Relaxed point defects in Sc2O3 (Ia-3)

Each is one defect in a periodic cell, named by the atoms that it adds and removes. Nearby atoms may have rearranged, and its site needn't be the most stable one. Unless it was free, the lattice is the bulk crystal's, which may come from another functional.

One interstitial O atom (O97Sc64, charge -2), relaxed in r2SCAN:
161
Lattice="-9.8356 -9.8356 0 -9.8356 0 -9.8356 0 -9.8356 -9.8356" pbc="T T T"
Sc -19.499 -19.499 -19.499
O -11.206 -11.099 -18.706
O -13.818 -13.353 -18.38
O -18.294 -18.294 -18.294
O -16.073 -15.699 -18.256
Sc -12.655 -14.75 -17.218
Sc -11.969 -9.833 -17.214
Sc -9.694 -7.5 -16.959
Sc -14.76 -12.295 -16.86
O -15.698 -18.256 -16.073
O -16.043 -13.803 -16.141
O -13.48 -10.781 -16.145
O -13.803 -16.142 -16.044
O -10.796 -11.246 -16.018
O -8.499 -9.025 -15.914
O -18.256 -16.073 -15.699
O -13.365 -13.467 -15.689
O -11.199 -8.559 -15.691
Sc -12.295 -16.859 -14.76
Sc -14.764 -14.764 -14.764
Sc -17.218 -12.655 -14.75
Sc -12.3 -11.951 -14.751
Sc -9.839 -4.948 -14.775
Sc -9.858 -9.846 -14.708
Sc -7.386 -7.754 -14.73
O -13.353 -18.38 -13.818
O -16.141 -16.044 -13.803
O -11.229 -13.472 -13.827
O -8.443 -11.144 -13.775
O -13.351 -8.548 -13.834
O -10.78 -16.145 -13.481
O -15.689 -13.366 -13.467
O -13.827 -11.229 -13.473
O -10.769 -6.313 -13.458
O -13.466 -15.689 -13.366
O -18.38 -13.819 -13.353
O -8.548 -13.834 -13.351
O -6.202 -8.903 -13.357
O -8.906 -8.445 -13.398
O -11.14 -10.808 -13.326
Sc -14.75 -17.218 -12.655
Sc -9.831 -12.305 -12.644
Sc -16.859 -14.76 -12.296
Sc -11.95 -14.75 -12.3
Sc -12.643 -9.831 -12.305
Sc -7.731 -9.839 -12.285
Sc -2.781 -9.823 -12.28
Sc -11.944 -4.912 -12.298
Sc -9.833 -17.214 -11.969
Sc -14.751 -12.3 -11.951
Sc -4.911 -12.298 -11.944
Sc -9.834 -7.374 -11.928
O -11.099 -18.705 -11.206
O -8.559 -15.691 -11.199
O -13.473 -13.827 -11.229
O -16.018 -10.796 -11.246
O -6.202 -10.774 -11.234
O -11.115 -8.898 -11.228
O -8.543 -5.859 -11.225
O -10.808 -13.326 -11.141
O -18.706 -11.206 -11.1
O -8.898 -11.228 -11.115
O -3.991 -8.451 -11.137
O -13.774 -8.443 -11.144
O -5.851 -6.321 -11.122
O -10.772 -3.518 -11.116
O -11.246 -16.018 -10.797
O -16.145 -13.48 -10.781
O -6.313 -13.458 -10.769
O -13.326 -11.141 -10.809
O -3.518 -11.117 -10.773
O -8.436 -8.548 -10.753
O -11.233 -6.203 -10.774
Sc -9.846 -14.707 -9.858
Sc -2.477 -7.714 -9.855
Sc -4.948 -14.775 -9.839
Sc -12.305 -12.643 -9.831
Sc -17.214 -11.969 -9.833
Sc -7.374 -11.928 -9.835
Sc -14.707 -9.858 -9.846
Sc -9.833 -9.833 -9.833
Sc -4.921 -9.832 -9.839
Sc -12.284 -7.732 -9.839
Sc -7.377 -7.023 -9.831
Sc -9.839 -4.921 -9.832
Sc -4.918 -4.917 -9.828
Sc -12.28 -2.782 -9.823
Sc -7.5 -16.959 -9.694
O -15.913 -8.499 -9.025
O -8.445 -13.398 -8.906
O -11.228 -11.115 -8.899
O -6.325 -8.545 -8.9
O -13.356 -6.202 -8.904
O -3.537 -6.199 -8.896
O -8.438 -3.689 -8.912
O -15.691 -11.199 -8.56
O -9.025 -15.913 -8.5
O -13.834 -13.351 -8.549
O -5.859 -11.225 -8.544
O -10.752 -8.437 -8.547
O -1.129 -8.393 -8.522
O -8.901 -6.326 -8.545
O -11.137 -3.991 -8.451
O -11.144 -13.774 -8.443
O -8.547 -10.753 -8.437
O -13.398 -8.906 -8.445
O -3.69 -8.913 -8.438
O -6.211 -5.858 -8.44
O -8.522 -1.129 -8.393
Sc -14.73 -7.386 -7.755
Sc -9.839 -12.285 -7.732
Sc -4.92 -7.376 -7.729
Sc -9.854 -2.477 -7.714
Sc -16.959 -9.694 -7.5
Sc -7.754 -14.73 -7.386
Sc -11.928 -9.834 -7.374
Sc -7.023 -9.83 -7.377
Sc -7.728 -4.92 -7.376
Sc -2.796 -4.921 -7.369
Sc -9.83 -7.377 -7.023
Sc -4.947 -2.426 -7.029
O -13.458 -10.769 -6.313
O -8.545 -8.901 -6.326
O -11.122 -5.851 -6.322
O -1.292 -5.845 -6.306
O -6.208 -3.98 -6.313
O -8.904 -13.356 -6.202
O -10.774 -11.233 -6.202
O -5.858 -8.439 -6.211
O -3.98 -6.313 -6.208
O -8.896 -3.537 -6.199
O -6.321 -11.122 -5.852
O -11.225 -8.544 -5.859
O -8.439 -6.212 -5.859
O -3.529 -3.622 -5.855
O -6.305 -1.292 -5.846
Sc -12.298 -11.944 -4.912
Sc -14.774 -9.839 -4.949
Sc -9.832 -9.839 -4.921
Sc -4.917 -9.828 -4.918
Sc -7.375 -7.729 -4.919
Sc -2.426 -7.029 -4.947
Sc -9.828 -4.918 -4.917
Sc -4.917 -4.917 -4.917
Sc -7.369 -2.797 -4.921
O -8.45 -11.137 -3.991
O -6.313 -6.208 -3.98
O -1.387 -3.626 -3.973
O -8.912 -8.438 -3.69
O -5.855 -3.53 -3.622
O -3.974 -1.388 -3.627
O -11.116 -10.773 -3.518
O -6.199 -8.896 -3.537
O -3.622 -5.856 -3.53
Sc -9.823 -12.28 -2.782
Sc -4.92 -7.369 -2.796
Sc -7.714 -9.854 -2.477
Sc -7.029 -4.947 -2.426
O -3.626 -3.974 -1.387
O -5.845 -6.306 -1.292
O -8.393 -8.522 -1.129
